Relaxed structures: Fm-3m NaBr(100) on P-4m2 InGaSb2(001) [zincblende (100)]

5 cells of NaBr(100) on 4 of InGaSb2(001), with [031] along [010]; the film is strained by −4.5% and −4.5% in the plane and +1.8% along its normal. The learned potential PET-MAD placed the film on the substrate, for up to three pairs of terminations. DFT then relaxed up to 6 Å on each side of the interface, with the rest of the substrate held and the rest of the film rigid, and the same atoms of each slab alone.

The interface (35 Br, 16 Ga, 16 In, 35 Na and 32 Sb atoms), relaxed in r2SCAN+rVV10:
134
Lattice="0 8.8893 0 -8.8893 0 0 0 0 57.6" pbc="T T F"
In -0.002 0.01 6.672
In -4.447 4.455 6.672
Sb -4.446 1.781 6.822
Sb -0.004 2.684 6.823
Sb -0.002 6.226 6.822
Sb -4.448 7.129 6.823
Ga -6.671 2.226 8.367
Ga -2.228 2.229 8.368
Ga -6.673 6.673 8.368
Ga -2.226 6.671 8.367
Sb -6.689 0.006 9.896
Sb -2.2 0.004 9.895
Sb -6.644 4.449 9.895
Sb -2.244 4.451 9.896
In -4.445 0 11.593
In 0 0 11.593
In -4.445 4.445 11.593
In 0 4.445 11.593
Sb -4.445 2.222 13.301
Sb 0 2.222 13.301
Sb -4.445 6.667 13.301
Sb 0 6.667 13.301
Ga -6.667 2.222 14.787
Ga -2.222 2.222 14.787
Ga -6.667 6.667 14.787
Ga -2.222 6.667 14.787
Sb -6.667 0 16.274
Sb -2.222 0 16.274
Sb -6.667 4.445 16.274
Sb -2.222 4.445 16.274
In -4.445 0 17.981
In 0 0 17.981
In -4.445 4.445 17.981
In 0 4.445 17.981
Sb -4.445 2.222 19.689
Sb 0 2.222 19.689
Sb -4.445 6.667 19.689
Sb 0 6.667 19.689
Ga -6.667 2.222 21.175
Ga -2.222 2.222 21.175
Ga -6.667 6.667 21.175
Ga -2.222 6.667 21.175
Sb -6.667 0 22.662
Sb -2.222 0 22.662
Sb -6.667 4.445 22.662
Sb -2.222 4.445 22.662
In -4.445 0 24.37
In 0 0 24.37
In -4.445 4.445 24.37
In 0 4.445 24.37
Sb -4.45 2.192 26.085
Sb -0.011 2.248 26.086
Sb -8.886 6.643 26.071
Sb -4.442 6.69 26.067
Ga -6.676 2.184 27.594
Ga -2.235 2.224 27.613
Ga -6.66 6.654 27.579
Ga -2.221 6.681 27.584
Sb -6.149 4.411 29.118
Sb -1.776 0.009 29.162
Sb -2.673 4.485 29.166
Sb -7.184 8.844 29.152
In -8.846 4.551 29.562
In -4.482 8.692 29.604
Br -4.66 7.142 32.315
Na -5.526 4.394 32.414
Na -7.375 8.014 32.586
Br -8.28 5.284 32.659
Br -6.424 1.762 32.849
Na -2.061 6.167 32.831
Br -2.895 3.493 32.988
Br -1.125 8.814 33.045
Na -3.757 0.855 33.102
Na -0.231 2.572 33.055
Na -6.455 1.746 35.835
Br -5.59 4.42 35.786
Br -7.308 7.947 35.794
Na -2.935 3.507 35.901
Na -8.239 5.306 35.854
Br -2.026 6.172 35.868
Na -1.089 8.831 35.934
Br -3.795 0.81 35.962
Br -0.236 2.637 35.95
Na -4.685 7.038 35.957
Na -3.794 0.834 38.893
Br -6.461 1.723 38.893
Na -0.238 2.612 38.893
Br -2.905 3.501 38.893
Na -5.572 4.389 38.893
Br -8.239 5.278 38.893
Na -2.016 6.167 38.893
Br -4.683 7.056 38.893
Na -7.35 7.945 38.893
Br -1.127 8.834 38.893
Br -3.794 0.834 41.89
Na -6.461 1.723 41.89
Br -0.238 2.612 41.89
Na -2.905 3.501 41.89
Br -5.572 4.389 41.89
Na -8.239 5.278 41.89
Br -2.016 6.167 41.89
Na -4.683 7.056 41.89
Br -7.35 7.945 41.89
Na -1.127 8.834 41.89
Na -3.794 0.834 44.887
Br -6.461 1.723 44.887
Na -0.238 2.612 44.887
Br -2.905 3.501 44.887
Na -5.572 4.389 44.887
Br -8.239 5.278 44.887
Na -2.016 6.167 44.887
Br -4.683 7.056 44.887
Na -7.35 7.945 44.887
Br -1.127 8.834 44.887
Br -3.786 0.833 47.865
Na -6.451 1.724 47.907
Br -0.23 2.611 47.865
Na -2.895 3.502 47.907
Br -5.564 4.389 47.865
Na -8.229 5.28 47.907
Br -2.008 6.167 47.865
Na -4.673 7.058 47.907
Br -7.342 7.945 47.865
Na -1.118 8.835 47.907
Na -3.785 0.832 50.803
Na -0.23 2.61 50.803
Na -5.563 4.388 50.803
Na -2.008 6.166 50.803
Na -7.341 7.944 50.803
Br -6.453 1.72 50.969
Br -2.897 3.498 50.969
Br -8.23 5.276 50.969
Br -4.675 7.054 50.969
Br -1.119 8.832 50.969

The strained slab of Fm-3m NaBr(100) alone (35 Br and 35 Na atoms), relaxed in r2SCAN+rVV10:
70
Lattice="0 8.8893 0 -8.8893 0 0 0 0 32" pbc="T T F"
Br -6.46 1.703 6.926
Br -2.904 3.483 6.932
Br -8.237 5.259 6.931
Br -4.681 7.04 6.925
Br -1.126 8.817 6.925
Na -3.793 0.819 7.101
Na -0.237 2.592 7.096
Na -5.571 4.375 7.098
Na -2.011 6.152 7.097
Na -7.348 7.927 7.097
Br -3.796 0.816 10.023
Na -6.464 1.701 9.97
Br -0.238 2.592 10.023
Na -2.902 3.483 9.954
Br -5.573 4.369 10.022
Na -8.239 5.258 9.975
Br -2.019 6.149 10.024
Na -4.684 7.038 9.968
Br -7.353 7.923 10.025
Na -1.13 8.816 9.964
Na -3.799 0.819 12.999
Br -6.466 1.708 12.999
Na -0.244 2.597 12.999
Br -2.91 3.486 12.999
Na -5.577 4.375 12.999
Br -8.244 5.264 12.999
Na -2.022 6.153 12.999
Br -4.688 7.042 12.999
Na -7.355 7.93 12.999
Br -1.133 8.819 12.999
Br -3.799 0.819 15.996
Na -6.466 1.708 15.996
Br -0.244 2.597 15.996
Na -2.91 3.486 15.996
Br -5.577 4.375 15.996
Na -8.244 5.264 15.996
Br -2.022 6.153 15.996
Na -4.688 7.042 15.996
Br -7.355 7.93 15.996
Na -1.133 8.819 15.996
Na -3.799 0.819 18.993
Br -6.466 1.708 18.993
Na -0.244 2.597 18.993
Br -2.91 3.486 18.993
Na -5.577 4.375 18.993
Br -8.244 5.264 18.993
Na -2.022 6.153 18.993
Br -4.688 7.042 18.993
Na -7.355 7.93 18.993
Br -1.133 8.819 18.993
Br -3.791 0.819 21.971
Na -6.457 1.709 22.013
Br -0.236 2.596 21.971
Na -2.901 3.487 22.013
Br -5.569 4.374 21.971
Na -8.234 5.265 22.013
Br -2.013 6.152 21.971
Na -4.679 7.043 22.013
Br -7.347 7.93 21.971
Na -1.123 8.82 22.013
Na -3.791 0.818 24.909
Na -0.235 2.595 24.909
Na -5.569 4.373 24.909
Na -2.013 6.151 24.909
Na -7.347 7.929 24.909
Br -6.458 1.705 25.075
Br -2.902 3.483 25.075
Br -8.236 5.261 25.075
Br -4.68 7.039 25.075
Br -1.124 8.817 25.075

The interface (35 Br, 16 Ga, 16 In, 35 Na and 32 Sb atoms), relaxed in r2SCAN+rVV10:
134
Lattice="0 8.8893 0 -8.8893 0 0 0 0 57.6" pbc="T T F"
Sb -2.221 0.282 6.59
Ga -6.665 2.224 6.578
Sb -2.216 4.168 6.586
Sb -6.666 4.727 6.59
Ga -2.22 6.669 6.578
Sb -6.661 8.612 6.586
In -8.887 0.003 8.372
In -4.445 0.004 8.375
In -4.442 4.448 8.372
In 0 4.449 8.375
Sb -8.884 2.225 10.106
Sb -4.45 2.226 10.107
Sb -4.439 6.67 10.106
Sb -0.005 6.671 10.107
Ga -6.667 2.222 11.574
Ga -2.222 2.222 11.574
Ga -6.667 6.667 11.574
Ga -2.222 6.667 11.574
Sb -6.667 0 13.061
Sb -2.222 0 13.061
Sb -6.667 4.445 13.061
Sb -2.222 4.445 13.061
In -4.445 0 14.768
In 0 0 14.768
In -4.445 4.445 14.768
In 0 4.445 14.768
Sb -4.445 2.222 16.476
Sb 0 2.222 16.476
Sb -4.445 6.667 16.476
Sb 0 6.667 16.476
Ga -6.667 2.222 17.963
Ga -2.222 2.222 17.963
Ga -6.667 6.667 17.963
Ga -2.222 6.667 17.963
Sb -6.667 0 19.449
Sb -2.222 0 19.449
Sb -6.667 4.445 19.449
Sb -2.222 4.445 19.449
In -4.445 0 21.157
In 0 0 21.157
In -4.445 4.445 21.157
In 0 4.445 21.157
Sb -4.445 2.222 22.864
Sb 0 2.222 22.864
Sb -4.445 6.667 22.864
Sb 0 6.667 22.864
Ga -6.667 2.222 24.351
Ga -2.222 2.222 24.351
Ga -6.667 6.667 24.351
Ga -2.222 6.667 24.351
Sb -2.224 0.007 25.829
Sb -2.214 4.432 25.839
Sb -6.673 4.457 25.841
Sb -6.662 8.882 25.83
In -8.888 0.004 27.538
In -4.443 0 27.549
In -4.442 4.438 27.547
In -8.888 4.444 27.573
Sb -4.825 2.219 29.331
Sb -4.059 6.662 29.322
Sb -8.621 2.207 29.358
Sb -0.258 6.688 29.354
Ga -2.281 2.103 29.568
Ga -6.601 6.783 29.564
Br -2.575 0.887 32.546
Br -6.22 7.958 32.572
Na -5.298 1.774 32.713
Na -3.484 7.067 32.67
Br -4.389 4.422 32.944
Na -8.843 8.869 32.939
Br -7.941 2.645 33.144
Na -1.711 3.543 33.143
Br -0.842 6.197 33.146
Na -7.07 5.298 33.153
Br -5.245 1.741 35.899
Na -4.385 4.425 35.934
Br -3.53 7.105 35.897
Na -2.607 0.84 36.017
Na -7.913 2.642 36.032
Br -1.726 3.504 36.05
Na -0.863 6.199 36.031
Na -6.166 8.001 36.013
Br -8.832 8.865 35.978
Br -7.049 5.336 36.053
Br -2.608 0.867 38.997
Na -5.275 1.756 38.997
Br -7.942 2.645 38.997
Na -1.72 3.534 38.997
Br -4.386 4.423 38.997
Na -7.053 5.312 38.997
Br -0.831 6.201 38.997
Na -3.497 7.09 38.997
Br -6.164 7.979 38.997
Na -8.831 8.868 38.997
Na -2.608 0.867 41.994
Br -5.275 1.756 41.994
Na -7.942 2.645 41.994
Br -1.72 3.534 41.994
Na -4.386 4.423 41.994
Br -7.053 5.312 41.994
Na -0.831 6.201 41.994
Br -3.497 7.09 41.994
Na -6.164 7.979 41.994
Br -8.831 8.868 41.994
Br -2.608 0.867 44.992
Na -5.275 1.756 44.992
Br -7.942 2.645 44.992
Na -1.72 3.534 44.992
Br -4.386 4.423 44.992
Na -7.053 5.312 44.992
Br -0.831 6.201 44.992
Na -3.497 7.09 44.992
Br -6.164 7.979 44.992
Na -8.831 8.868 44.992
Na -2.599 0.869 48.011
Br -5.267 1.756 47.969
Na -7.932 2.646 48.011
Br -1.711 3.534 47.969
Na -4.377 4.424 48.011
Br -7.045 5.312 47.969
Na -0.821 6.202 48.011
Br -3.489 7.089 47.969
Na -6.154 7.98 48.011
Br -8.823 8.867 47.969
Na -5.267 1.755 50.907
Na -1.711 3.533 50.907
Na -7.045 5.311 50.907
Na -3.489 7.089 50.907
Na -8.822 8.866 50.907
Br -2.6 0.865 51.074
Br -7.934 2.643 51.074
Br -4.378 4.42 51.074
Br -0.822 6.198 51.074
Br -6.156 7.976 51.074
